Relaxed structures from a DFT study of B in place of Al at the 180° domain wall on (21-30) in wurtzite AlN

They can include metastable forms and reference structures, such as a clean host or a free molecule. Learned potentials proposed many of the starting structures, and made any amorphous part.

The defect with the wall at one place (Al107BN108), relaxed in r2SCAN+rVV10:
216
Lattice="9.8285 0 0 0 8.3758 0 -0.0001 2.9919 28.0527" pbc="T T T"
N 2.592 0.244 0.368
N 7.508 0.243 0.364
Al 4.517 0.257 0.374
Al 9.433 0.257 0.368
N 0.134 2.029 0.716
Al 2.059 2.015 0.72
N 5.05 2.028 0.718
Al 6.976 2.013 0.719
N 2.59 5.636 1.412
Al 4.518 5.639 1.42
N 7.504 5.635 1.41
Al 9.433 5.639 1.418
N 0.147 7.427 1.737
Al 2.043 7.42 1.731
N 5.062 7.427 1.74
Al 6.959 7.419 1.729
N 2.603 2.64 2.432
Al 4.502 2.64 2.428
N 7.517 2.64 2.431
Al 9.416 2.639 2.427
N 0.146 4.431 2.779
Al 2.046 4.434 2.772
N 5.061 4.431 2.78
Al 6.96 4.434 2.772
N 2.6 8.023 3.467
Al 4.503 8.026 3.472
N 7.514 8.023 3.466
Al 9.417 8.026 3.471
N 0.143 1.444 3.817
Al 2.047 1.442 3.817
N 5.057 1.444 3.817
Al 6.961 1.441 3.816
N 2.6 5.029 4.506
Al 4.503 5.03 4.51
N 7.515 5.029 4.506
Al 9.417 5.03 4.51
N 0.143 6.826 4.853
Al 2.048 6.826 4.851
N 5.057 6.826 4.853
Al 6.962 6.826 4.851
N 2.6 2.039 5.547
Al 4.505 2.04 5.548
N 7.514 2.039 5.547
Al 9.419 2.039 5.548
N 0.143 3.837 5.894
Al 2.046 3.836 5.89
N 5.057 3.836 5.894
Al 6.96 3.836 5.889
N 2.6 7.421 6.583
Al 4.504 7.424 6.583
N 7.514 7.42 6.584
Al 9.418 7.424 6.584
N 0.143 0.843 6.934
Al 2.045 0.84 6.927
N 5.057 0.843 6.933
Al 6.96 0.84 6.927
N 2.603 4.434 7.621
Al 4.503 4.431 7.627
N 7.518 4.434 7.62
Al 9.417 4.431 7.629
N 0.145 6.226 7.972
Al 2.044 6.226 7.973
N 5.06 6.225 7.969
Al 6.959 6.226 7.973
N 2.604 1.44 8.659
Al 4.501 1.446 8.668
N 7.519 1.439 8.659
Al 9.415 1.446 8.669
N 0.131 3.231 8.992
Al 2.06 3.227 8.98
N 5.047 3.231 8.988
Al 6.976 3.226 8.98
N 2.591 6.837 9.684
N 7.507 6.835 9.686
Al 4.517 6.851 9.681
Al 9.433 6.85 9.687
N 0.134 8.623 10.034
Al 2.059 8.61 10.024
N 5.051 8.622 10.03
Al 6.976 8.608 10.024
Al 0.236 3.848 10.801
N 2.161 3.835 10.79
Al 5.151 3.847 10.796
N 7.076 3.834 10.79
Al 2.692 5.606 11.142
N 4.619 5.619 11.14
Al 7.608 5.604 11.146
N 9.533 5.62 11.152
Al 0.236 9.231 11.844
N 2.164 9.226 11.831
Al 5.15 9.229 11.839
N 7.079 9.225 11.832
Al 2.71 2.634 12.151
N 4.605 2.64 12.159
Al 7.625 2.634 12.153
N 9.521 2.643 12.169
Al 0.25 6.23 12.869
N 2.148 6.23 12.855
Al 5.168 6.229 12.851
N 7.068 6.229 12.86
Al 2.707 8.025 13.191
N 4.607 8.021 13.197
Al 7.623 8.027 13.195
N 9.522 8.027 13.207
Al 0.253 3.243 13.903
N 2.154 3.238 13.885
Al 5.165 3.239 13.889
N 7.067 3.236 13.886
Al 2.706 5.031 14.237
N 4.611 5.033 14.236
Al 7.621 5.027 14.247
N 9.524 5.03 14.272
Al 0.249 8.631 14.938
N 2.152 8.622 14.922
Al 5.166 8.622 14.926
N 7.069 8.623 14.927
Al 2.705 2.041 15.268
N 4.611 2.042 15.269
Al 7.62 2.047 15.274
N 9.524 2.062 15.296
Al 0.252 5.632 16.015
N 2.146 5.632 15.958
Al 5.159 5.618 15.971
N 7.075 5.613 15.98
Al 2.71 7.422 16.297
N 4.614 7.418 16.299
Al 7.617 7.419 16.304
N 9.516 7.422 16.298
Al 0.25 2.647 17.044
N 2.145 2.629 16.995
Al 5.16 2.647 16.997
N 7.077 2.654 17.002
Al 2.643 4.432 17.348
N 4.558 4.431 17.347
Al 7.661 4.443 17.384
N 9.589 4.487 17.531
Al 0.252 7.962 18.024
N 2.147 8.016 18.016
Al 5.159 8.005 18.032
N 7.072 8.002 18.038
Al 2.709 9.805 18.364
N 4.615 9.807 18.364
Al 7.617 9.804 18.37
N 9.517 9.769 18.37
B 0.314 5.019 19.052
N 1.945 5.027 19.053
Al 5.144 5.028 19.053
N 7.02 5.03 19.054
N 9.587 6.618 19.357
Al 2.643 6.803 19.394
N 4.557 6.804 19.394
Al 7.661 6.77 19.387
Al 0.252 10.444 20.049
N 2.146 10.411 20.08
Al 5.159 10.43 20.085
N 7.074 10.44 20.086
N 9.589 3.959 20.27
Al 2.644 3.841 20.416
N 4.557 3.841 20.416
Al 7.66 3.865 20.387
Al 0.249 7.384 21.09
N 2.144 7.422 21.122
Al 5.16 7.417 21.103
N 7.076 7.418 21.095
Al 7.621 9.219 21.448
N 9.524 9.216 21.423
Al 2.703 9.215 21.456
N 4.611 9.215 21.456
Al 5.159 4.431 22.134
N 7.074 4.431 22.123
Al 0.251 4.463 22.096
N 2.146 4.44 22.15
Al 2.71 6.228 22.497
N 4.614 6.227 22.493
Al 7.617 6.228 22.49
N 9.517 6.234 22.494
Al 0.248 9.813 23.164
N 2.152 9.817 23.182
Al 5.163 9.815 23.184
N 7.068 9.814 23.179
Al 2.705 3.238 23.52
N 4.611 3.238 23.522
Al 7.622 3.237 23.508
N 9.525 3.244 23.482
Al 0.25 6.829 24.216
N 2.153 6.825 24.222
Al 5.164 6.826 24.22
N 7.066 6.824 24.218
Al 2.707 8.619 24.563
N 4.61 8.62 24.568
Al 7.623 8.618 24.559
N 9.525 8.624 24.559
Al 0.248 3.834 25.237
N 2.147 3.836 25.249
N 7.067 3.836 25.243
Al 5.166 3.833 25.256
Al 2.708 5.626 25.606
N 4.607 5.625 25.602
Al 7.624 5.627 25.602
N 9.522 5.626 25.596
Al 0.252 9.226 26.295
N 2.148 9.218 26.293
Al 5.167 9.224 26.301
N 7.062 9.217 26.29
Al 2.69 11.006 26.61
N 4.621 11.009 26.619
Al 7.606 11.004 26.605
N 9.534 11.011 26.607
N 2.161 6.239 27.315
N 7.076 6.237 27.313
Al 0.236 6.252 27.309
Al 5.15 6.252 27.313
Al 2.692 8.011 27.657
N 4.618 8.023 27.664
Al 7.607 8.01 27.655
N 9.532 8.024 27.659

The defect with the wall at one place (Al107BN108), relaxed in r2SCAN+rVV10:
216
Lattice="9.8285 0 0 0 8.3758 0 -0.0001 2.9919 28.0527" pbc="T T T"
N 2.592 0.244 0.392
N 7.507 0.245 0.392
Al 4.517 0.257 0.398
Al 9.432 0.258 0.403
Al 2.06 2.014 0.748
N 5.049 2.03 0.742
Al 6.976 2.016 0.744
N 0.135 2.03 0.754
N 2.589 5.635 1.434
Al 4.518 5.639 1.441
N 7.504 5.636 1.433
Al 9.432 5.641 1.446
N 0.147 7.429 1.771
Al 2.043 7.42 1.755
N 5.063 7.426 1.761
Al 6.958 7.42 1.753
N 2.6 2.639 2.462
Al 4.5 2.639 2.452
N 7.52 2.64 2.457
Al 9.418 2.64 2.47
N 0.146 4.437 2.809
Al 2.045 4.437 2.797
N 5.06 4.431 2.799
Al 6.961 4.435 2.793
N 2.601 8.023 3.487
Al 4.503 8.025 3.491
N 7.514 8.024 3.487
Al 9.415 8.029 3.505
Al 2.046 1.437 3.849
N 5.057 1.443 3.838
Al 6.962 1.441 3.839
N 0.143 1.44 3.874
N 2.599 5.034 4.529
Al 4.502 5.032 4.527
N 7.516 5.033 4.524
Al 9.419 5.041 4.539
N 0.144 6.848 4.898
Al 2.047 6.833 4.875
N 5.057 6.828 4.871
Al 6.963 6.827 4.87
N 2.593 2.023 5.582
Al 4.509 2.028 5.572
N 7.522 2.042 5.56
Al 9.416 2.042 5.617
N 0.151 3.832 5.9
Al 2.051 3.829 5.905
N 5.054 3.829 5.901
Al 6.958 3.832 5.898
N 2.591 7.44 6.604
Al 4.507 7.433 6.599
N 7.523 7.415 6.597
Al 9.418 7.433 6.646
N 5.11 0.841 6.949
Al 7.024 0.842 6.95
Al 2.007 0.853 6.986
N 0.079 0.897 7.133
N 2.595 4.413 7.641
Al 4.509 4.415 7.634
N 7.521 4.426 7.618
Al 9.416 4.372 7.625
N 0.151 6.179 7.972
Al 2.051 6.214 7.971
N 5.053 6.217 7.966
Al 6.959 6.215 7.966
N 2.648 1.44 8.656
Al 4.524 1.438 8.655
N 7.722 1.437 8.655
B 9.354 1.429 8.653
N 0.081 3.028 8.959
Al 2.007 3.18 8.988
N 5.111 3.214 8.996
Al 7.025 3.213 8.996
N 2.594 6.85 9.688
Al 4.509 6.84 9.687
N 7.522 6.821 9.682
Al 9.416 6.855 9.651
N 0.079 8.745 9.871
N 5.111 8.627 10.018
Al 7.024 8.627 10.017
Al 2.008 8.651 9.989
N 2.592 3.829 10.697
Al 4.508 3.827 10.704
N 7.524 3.832 10.724
Al 9.419 3.794 10.692
N 0.144 5.627 11.025
Al 2.047 5.629 11.05
N 5.057 5.625 11.057
Al 6.965 5.625 11.058
N 2.594 9.217 11.725
Al 4.509 9.217 11.736
Al 9.417 9.249 11.698
N 7.522 9.226 11.752
N 0.151 2.644 12.096
Al 2.051 2.638 12.092
N 5.054 2.637 12.095
Al 6.958 2.639 12.099
N 2.6 6.224 12.781
Al 4.505 6.225 12.786
N 7.516 6.227 12.784
Al 9.42 6.223 12.766
N 0.143 8.03 13.083
Al 2.046 8.023 13.11
N 5.057 8.024 13.124
Al 6.963 8.024 13.122
N 2.602 3.234 13.82
Al 4.504 3.236 13.822
N 7.514 3.235 13.824
Al 9.418 3.239 13.818
N 0.143 5.034 14.161
Al 2.045 5.028 14.161
N 5.058 5.031 14.17
Al 6.961 5.029 14.165
N 2.601 8.622 14.845
Al 9.42 8.62 14.839
Al 4.502 8.619 14.857
N 7.521 8.622 14.851
N 0.146 2.036 15.198
Al 2.044 2.037 15.204
N 5.061 2.035 15.204
Al 6.96 2.037 15.208
N 2.605 5.627 15.892
Al 4.501 5.635 15.903
N 7.52 5.628 15.894
Al 9.416 5.636 15.897
N 0.134 7.422 16.209
Al 2.062 7.415 16.207
N 5.047 7.42 16.221
Al 6.978 7.416 16.212
N 2.591 2.648 16.915
N 7.507 2.649 16.917
Al 4.517 2.663 16.915
Al 9.432 2.662 16.911
N 0.136 4.435 17.261
Al 2.06 4.421 17.257
N 5.05 4.434 17.265
Al 6.975 4.421 17.259
Al 0.235 8.035 18.023
N 2.16 8.021 18.019
Al 5.151 8.035 18.029
N 7.076 8.022 18.022
Al 2.692 9.791 18.373
N 4.618 9.806 18.373
Al 7.608 9.793 18.374
N 9.534 9.806 18.37
Al 0.235 5.041 19.073
N 2.164 5.037 19.065
Al 5.149 5.041 19.075
N 7.078 5.038 19.066
Al 2.709 6.821 19.384
N 4.605 6.829 19.395
Al 7.625 6.822 19.386
N 9.521 6.829 19.392
Al 0.252 10.417 20.082
N 2.151 10.417 20.086
Al 5.166 10.417 20.083
N 7.065 10.418 20.086
Al 2.708 3.836 20.427
N 4.607 3.833 20.434
Al 7.622 3.837 20.427
N 9.522 3.833 20.433
Al 0.251 7.428 21.125
N 2.154 7.425 21.12
Al 5.165 7.428 21.127
N 7.068 7.425 21.121
Al 2.707 9.219 21.471
N 4.611 9.223 21.472
Al 7.621 9.22 21.471
N 9.525 9.223 21.471
Al 0.251 4.432 22.165
N 2.153 4.431 22.161
Al 5.165 4.432 22.165
N 7.068 4.431 22.161
Al 2.705 6.228 22.506
N 4.61 6.228 22.507
Al 7.62 6.228 22.506
N 9.525 6.229 22.508
Al 0.249 9.818 23.203
N 2.153 9.817 23.201
Al 5.163 9.818 23.203
N 7.068 9.817 23.201
Al 2.707 3.238 23.544
N 4.61 3.239 23.548
Al 7.622 3.238 23.544
N 9.525 3.239 23.549
Al 0.25 6.826 24.239
N 2.153 6.823 24.238
Al 5.164 6.826 24.238
N 7.068 6.823 24.238
Al 2.708 8.617 24.582
N 4.611 8.621 24.587
Al 7.623 8.618 24.582
N 9.525 8.621 24.588
Al 0.251 3.833 25.283
N 2.15 3.836 25.275
Al 5.165 3.833 25.282
N 7.065 3.837 25.276
Al 2.709 5.628 25.628
N 4.608 5.628 25.623
Al 7.624 5.628 25.627
N 9.523 5.628 25.626
Al 0.253 9.224 26.324
N 2.149 9.216 26.313
Al 5.167 9.224 26.322
N 7.063 9.217 26.314
Al 2.692 11.004 26.635
N 4.621 11.008 26.643
Al 7.608 11.005 26.635
N 9.537 11.009 26.647
N 2.161 6.237 27.34
N 7.077 6.239 27.338
Al 0.235 6.252 27.341
Al 5.151 6.253 27.336
Al 2.692 8.01 27.679
N 4.617 8.024 27.684
Al 7.609 8.012 27.679
N 9.534 8.025 27.688

The defect with the wall at one place (Al107BN108), relaxed in r2SCAN+rVV10:
216
Lattice="9.8285 0 0 0 8.3758 0 -0.0001 2.9919 28.0527" pbc="T T T"
N 2.591 0.243 0.379
N 7.506 0.243 0.378
Al 4.516 0.257 0.385
Al 9.431 0.257 0.385
N 0.134 2.029 0.728
Al 2.059 2.014 0.73
N 5.048 2.029 0.728
Al 6.974 2.014 0.73
N 2.588 5.635 1.422
Al 4.517 5.639 1.431
N 7.503 5.635 1.421
Al 9.432 5.639 1.432
Al 2.042 7.42 1.742
Al 6.957 7.419 1.742
N 0.146 7.427 1.752
N 5.061 7.427 1.751
N 2.601 2.64 2.442
Al 4.5 2.64 2.438
N 7.516 2.64 2.442
Al 9.414 2.64 2.44
N 0.144 4.431 2.793
Al 2.044 4.434 2.784
N 5.059 4.431 2.791
Al 6.959 4.434 2.784
N 2.598 8.023 3.478
Al 4.5 8.026 3.482
N 7.512 8.023 3.477
Al 9.415 8.026 3.484
N 0.141 1.446 3.83
Al 2.045 1.442 3.828
N 5.055 1.445 3.827
Al 6.959 1.442 3.827
N 2.598 5.029 4.519
Al 4.501 5.029 4.522
N 7.513 5.028 4.518
Al 9.416 5.029 4.526
N 0.141 6.827 4.865
Al 2.045 6.826 4.862
N 5.055 6.826 4.862
Al 6.96 6.825 4.861
N 2.598 2.04 5.558
Al 4.502 2.041 5.558
N 7.512 2.04 5.557
Al 9.417 2.041 5.562
N 0.14 3.837 5.915
Al 2.043 3.836 5.903
N 5.055 3.837 5.906
Al 6.959 3.836 5.903
N 2.597 7.422 6.592
Al 4.501 7.424 6.591
N 7.512 7.421 6.591
Al 9.416 7.425 6.595
N 0.141 0.844 6.947
Al 2.043 0.841 6.939
N 5.053 0.843 6.941
Al 6.955 0.839 6.935
N 2.597 4.433 7.636
Al 4.5 4.43 7.641
N 7.516 4.434 7.634
Al 9.414 4.432 7.654
N 0.143 6.231 7.983
Al 2.042 6.228 7.982
N 5.058 6.226 7.974
Al 6.956 6.226 7.98
N 2.6 1.441 8.671
Al 4.497 1.447 8.678
N 7.517 1.437 8.661
Al 9.41 1.448 8.682
N 0.118 3.228 9.03
Al 2.048 3.226 8.995
N 5.05 3.229 8.999
Al 6.979 3.221 8.992
N 2.592 6.844 9.689
N 7.502 6.838 9.69
Al 4.521 6.856 9.684
Al 9.427 6.86 9.695
Al 2.047 8.612 10.036
N 5.055 8.626 10.038
Al 6.98 8.613 10.03
N 0.121 8.64 10.062
N 2.157 3.837 10.795
Al 5.148 3.833 10.808
N 7.088 3.812 10.807
Al 0.242 3.845 10.856
Al 2.701 5.602 11.134
N 4.626 5.612 11.131
Al 7.605 5.594 11.137
N 9.526 5.613 11.131
N 2.158 9.218 11.838
Al 5.151 9.239 11.842
N 7.096 9.239 11.834
Al 0.24 9.24 11.892
Al 2.652 2.632 12.163
N 4.558 2.638 12.168
Al 7.668 2.642 12.194
N 9.588 2.692 12.352
Al 0.258 6.17 12.837
N 2.148 6.224 12.836
Al 5.166 6.212 12.845
N 7.073 6.209 12.856
Al 2.715 8.011 13.179
N 4.616 8.01 13.184
Al 7.623 8.009 13.181
N 9.518 7.971 13.191
B 0.321 3.23 13.877
N 1.949 3.234 13.873
Al 5.15 3.237 13.875
N 7.024 3.235 13.869
N 9.592 4.824 14.177
Al 2.647 5.009 14.214
N 4.561 5.011 14.211
Al 7.665 4.974 14.205
Al 0.257 8.648 14.87
N 2.15 8.615 14.899
Al 5.164 8.634 14.905
N 7.078 8.643 14.903
N 9.593 2.165 15.089
Al 2.647 2.046 15.234
N 4.561 2.046 15.233
Al 7.663 2.07 15.204
Al 0.253 5.589 15.909
N 2.147 5.628 15.941
Al 5.164 5.623 15.92
N 7.08 5.623 15.912
N 9.527 7.421 16.242
Al 2.707 7.421 16.275
N 4.614 7.42 16.274
Al 7.624 7.424 16.265
N 7.078 2.636 16.942
Al 0.255 2.668 16.916
N 2.149 2.645 16.97
Al 5.162 2.636 16.952
Al 2.713 4.434 17.316
N 4.617 4.432 17.311
Al 7.62 4.434 17.308
N 9.52 4.44 17.313
Al 0.252 8.018 17.982
N 2.154 8.022 18
Al 5.167 8.02 18.001
N 7.071 8.019 17.996
Al 2.706 9.819 18.342
N 4.613 9.818 18.341
Al 7.623 9.817 18.329
N 9.527 9.823 18.301
Al 0.252 5.033 19.035
N 2.156 5.032 19.041
Al 5.166 5.031 19.04
N 7.068 5.031 19.036
Al 2.708 6.828 19.384
N 4.612 6.827 19.385
Al 7.623 6.827 19.381
N 9.527 6.83 19.376
Al 0.249 10.416 20.052
N 2.152 10.414 20.07
Al 5.167 10.415 20.07
N 7.072 10.414 20.064
Al 2.708 3.833 20.421
N 4.612 3.833 20.421
Al 7.623 3.834 20.417
N 9.526 3.834 20.415
Al 0.251 7.426 21.107
N 2.154 7.424 21.113
Al 5.165 7.424 21.113
N 7.069 7.424 21.11
N 9.526 9.223 21.446
Al 2.707 9.22 21.456
N 4.612 9.221 21.457
Al 7.623 9.22 21.452
Al 0.25 4.431 22.147
N 2.154 4.431 22.149
N 7.069 4.431 22.147
Al 5.165 4.431 22.15
Al 2.707 6.227 22.496
N 4.611 6.228 22.496
Al 7.622 6.227 22.494
N 9.526 6.228 22.492
Al 0.249 9.818 23.183
N 2.154 9.817 23.187
Al 5.164 9.817 23.189
N 7.069 9.816 23.184
Al 2.708 3.237 23.532
N 4.611 3.238 23.535
Al 7.623 3.237 23.53
N 9.525 3.238 23.532
Al 0.25 6.826 24.223
N 2.154 6.823 24.225
Al 5.164 6.826 24.225
N 7.068 6.822 24.224
Al 2.708 8.618 24.568
N 4.611 8.621 24.573
Al 7.623 8.617 24.567
N 9.526 8.621 24.57
Al 0.251 3.833 25.267
N 2.15 3.836 25.262
Al 5.165 3.833 25.269
N 7.065 3.836 25.261
Al 2.709 5.628 25.614
N 4.608 5.627 25.61
Al 7.623 5.628 25.613
N 9.522 5.627 25.609
Al 0.252 9.224 26.308
N 2.148 9.216 26.3
Al 5.167 9.224 26.309
N 7.063 9.216 26.299
Al 2.691 11.004 26.621
N 4.621 11.008 26.63
Al 7.606 11.004 26.621
N 9.535 11.008 26.629
N 2.161 6.238 27.324
N 7.075 6.238 27.324
Al 0.235 6.253 27.322
Al 5.15 6.253 27.322
Al 2.692 8.011 27.666
N 4.617 8.024 27.673
Al 7.607 8.011 27.666
N 9.532 8.024 27.673

The defect with the wall at one place (Al107BN108), relaxed in r2SCAN+rVV10:
216
Lattice="9.8285 0 0 0 8.3758 0 -0.0001 2.9919 28.0527" pbc="T T T"
N 2.593 0.243 0.378
N 7.507 0.243 0.379
Al 4.518 0.256 0.386
Al 9.432 0.256 0.385
N 0.135 2.029 0.728
Al 2.06 2.015 0.73
N 5.05 2.029 0.728
Al 6.975 2.014 0.73
N 2.59 5.635 1.422
Al 4.519 5.639 1.431
N 7.504 5.635 1.423
Al 9.433 5.639 1.432
Al 2.044 7.419 1.742
Al 6.958 7.419 1.742
N 0.148 7.427 1.752
N 5.062 7.427 1.751
N 2.603 2.64 2.442
Al 4.502 2.64 2.438
N 7.518 2.64 2.442
Al 9.416 2.64 2.439
N 0.146 4.431 2.793
Al 2.046 4.435 2.784
N 5.061 4.431 2.791
Al 6.961 4.434 2.785
N 2.6 8.023 3.477
Al 4.503 8.026 3.483
N 7.514 8.023 3.478
Al 9.417 8.026 3.484
N 0.143 1.446 3.828
Al 2.047 1.442 3.827
N 5.058 1.445 3.827
Al 6.961 1.442 3.827
N 2.6 5.029 4.518
Al 4.504 5.03 4.523
N 7.515 5.028 4.521
Al 9.418 5.03 4.526
N 0.143 6.827 4.865
Al 2.048 6.827 4.861
N 5.058 6.827 4.864
Al 6.963 6.826 4.863
N 2.601 2.041 5.555
Al 4.505 2.04 5.557
N 7.516 2.039 5.556
Al 9.419 2.041 5.56
N 0.143 3.837 5.914
Al 2.047 3.836 5.903
N 5.059 3.835 5.907
Al 6.963 3.834 5.908
N 2.601 7.425 6.592
Al 4.505 7.424 6.595
N 7.515 7.423 6.595
Al 9.419 7.425 6.597
N 0.144 0.846 6.945
Al 2.047 0.844 6.937
N 5.057 0.845 6.94
Al 6.959 0.844 6.937
N 2.601 4.431 7.632
Al 4.507 4.431 7.637
N 7.515 4.428 7.642
Al 9.418 4.434 7.649
N 0.144 6.234 7.985
Al 2.046 6.228 7.973
N 5.058 6.227 7.979
Al 6.96 6.224 7.976
N 2.604 1.444 8.668
Al 4.505 1.438 8.676
N 7.517 1.441 8.664
Al 9.414 1.444 8.678
N 0.145 3.23 9.04
Al 2.04 3.234 9.013
N 5.064 3.232 9.026
Al 6.969 3.229 9.036
N 2.607 6.835 9.7
Al 4.506 6.832 9.714
N 7.518 6.82 9.709
Al 9.411 6.841 9.719
Al 2.047 8.618 10.028
N 5.055 8.615 10.035
Al 6.982 8.612 10.027
N 0.116 8.636 10.056
N 7.548 3.821 10.749
N 2.569 3.853 10.719
Al 4.49 3.85 10.73
Al 9.472 3.859 10.778
N 0.14 5.636 11.06
Al 2.058 5.629 11.053
N 5.056 5.614 11.065
Al 6.985 5.596 11.066
N 2.148 9.214 11.832
Al 5.148 9.243 11.835
N 7.09 9.235 11.832
Al 0.236 9.244 11.885
Al 2.615 2.622 12.182
N 4.552 2.62 12.186
Al 7.654 2.618 12.225
N 9.6 2.688 12.367
Al 0.238 6.178 12.872
N 2.16 6.231 12.857
Al 5.145 6.218 12.874
N 7.086 6.211 12.873
Al 2.715 8.008 13.176
N 4.612 8.013 13.182
Al 7.621 8.002 13.179
N 9.513 7.977 13.189
B 0.317 3.224 13.864
N 1.941 3.239 13.873
Al 5.144 3.234 13.867
N 7.017 3.236 13.873
N 9.582 4.824 14.175
Al 2.647 5.012 14.209
N 4.556 5.006 14.213
Al 7.662 4.976 14.199
N 2.147 8.619 14.897
Al 5.161 8.637 14.905
N 7.074 8.644 14.901
Al 0.254 8.652 14.87
N 9.588 2.164 15.092
Al 2.646 2.047 15.235
N 4.559 2.047 15.235
Al 7.66 2.068 15.209
Al 0.25 5.588 15.91
N 2.144 5.626 15.941
Al 5.162 5.621 15.923
N 7.077 5.621 15.913
N 9.525 7.42 16.239
Al 2.703 7.421 16.272
N 4.612 7.419 16.271
Al 7.62 7.423 16.263
N 7.074 2.636 16.944
Al 0.252 2.667 16.915
N 2.146 2.646 16.97
Al 5.159 2.636 16.952
Al 2.71 4.434 17.315
N 4.614 4.432 17.313
Al 7.617 4.434 17.308
N 9.517 4.439 17.313
Al 0.249 8.018 17.98
N 2.152 8.021 17.998
Al 5.165 8.02 17.999
N 7.068 8.018 17.995
Al 2.704 9.818 18.341
N 4.611 9.817 18.341
Al 7.621 9.817 18.33
N 9.525 9.823 18.301
Al 0.25 5.033 19.035
N 2.154 5.032 19.041
Al 5.164 5.031 19.04
N 7.066 5.031 19.037
Al 2.706 6.827 19.383
N 4.61 6.826 19.384
Al 7.621 6.826 19.38
N 9.525 6.83 19.376
Al 0.247 10.415 20.052
N 2.151 10.414 20.07
Al 5.165 10.414 20.07
N 7.071 10.413 20.064
Al 2.706 3.833 20.421
N 4.61 3.833 20.421
Al 7.622 3.833 20.417
N 9.525 3.834 20.415
Al 0.25 7.425 21.107
N 2.153 7.424 21.112
Al 5.164 7.424 21.112
N 7.068 7.423 21.11
N 9.525 9.223 21.447
Al 2.706 9.22 21.456
N 4.611 9.22 21.457
Al 7.622 9.219 21.453
Al 0.249 4.431 22.147
N 2.153 4.431 22.149
N 7.068 4.431 22.147
Al 5.164 4.431 22.15
Al 2.706 6.227 22.495
N 4.61 6.227 22.496
Al 7.621 6.227 22.494
N 9.525 6.228 22.492
Al 0.248 9.817 23.183
N 2.153 9.816 23.186
Al 5.163 9.817 23.189
N 7.069 9.816 23.185
Al 2.708 3.237 23.531
N 4.611 3.237 23.535
Al 7.622 3.237 23.53
N 9.525 3.238 23.532
Al 0.25 6.826 24.222
N 2.153 6.822 24.225
Al 5.164 6.825 24.225
N 7.068 6.822 24.224
Al 2.708 8.617 24.568
N 4.611 8.62 24.573
Al 7.623 8.617 24.567
N 9.526 8.621 24.57
Al 0.251 3.832 25.267
N 2.15 3.836 25.262
Al 5.165 3.832 25.269
N 7.065 3.836 25.261
Al 2.709 5.627 25.614
N 4.608 5.627 25.61
Al 7.624 5.627 25.613
N 9.522 5.627 25.609
Al 0.253 9.224 26.308
N 2.149 9.216 26.3
Al 5.167 9.224 26.309
N 7.064 9.216 26.299
Al 2.692 11.004 26.621
N 4.621 11.008 26.63
Al 7.607 11.004 26.621
N 9.536 11.008 26.629
N 2.162 6.239 27.324
N 7.076 6.238 27.324
Al 0.236 6.253 27.322
Al 5.151 6.253 27.322
Al 2.693 8.011 27.666
N 4.618 8.024 27.673
Al 7.608 8.011 27.666
N 9.533 8.024 27.673
